Relaxed surfaces of CoPt2Cu (R-3m)

Miller indices refer to the conventional cell with roughly a = 2.7 Å, c = 25.4 Å. A slab's termination, or an adsorbate's site, needn't be the most stable one. Unless it was free, the lattice is the bulk crystal's, which may come from another functional.

A (0001) slab (2 Co, 2 Cu and 4 Pt atoms, net moment 4.9 μB), relaxed in r2SCAN with the first 4 atoms held:
8
Lattice="2.7078 0 0 -1.3539 2.345 0 0 0 29.1294" pbc="T T F"
Co 1.354 0.782 11.376
Pt 0 0 13.487
Cu 0 1.563 15.642
Pt 1.354 0.782 17.798
Cu 0 0 7.114
Pt 0 1.563 9.266
Co 0 0 19.925
Pt 0 1.563 22.005

A (10-14) slab (5 Co, 5 Cu and 10 Pt atoms, net moment 12.8 μB), relaxed in r2SCAN:
20
Lattice="2.7078 0 0 0 9.0873 0 0 0 23.0429" pbc="T T F"
Pt 0 1.376 7.1
Cu 1.354 3.743 7.124
Pt 0 6.011 7.143
Co 1.354 8.271 7.197
Co 0 0.011 9.312
Pt 1.354 2.254 9.302
Cu 0 4.544 9.315
Pt 1.354 6.837 9.345
Co 1.354 0.807 11.521
Pt 0 3.052 11.505
Cu 1.354 5.351 11.521
Pt 0 7.649 11.538
Co 0 1.603 13.731
Pt 1.354 3.864 13.697
Cu 0 6.157 13.728
Pt 1.354 8.447 13.741
Co 1.354 2.43 15.845
Pt 0 0.237 15.943
Pt 0 4.69 15.9
Cu 1.354 6.958 15.918
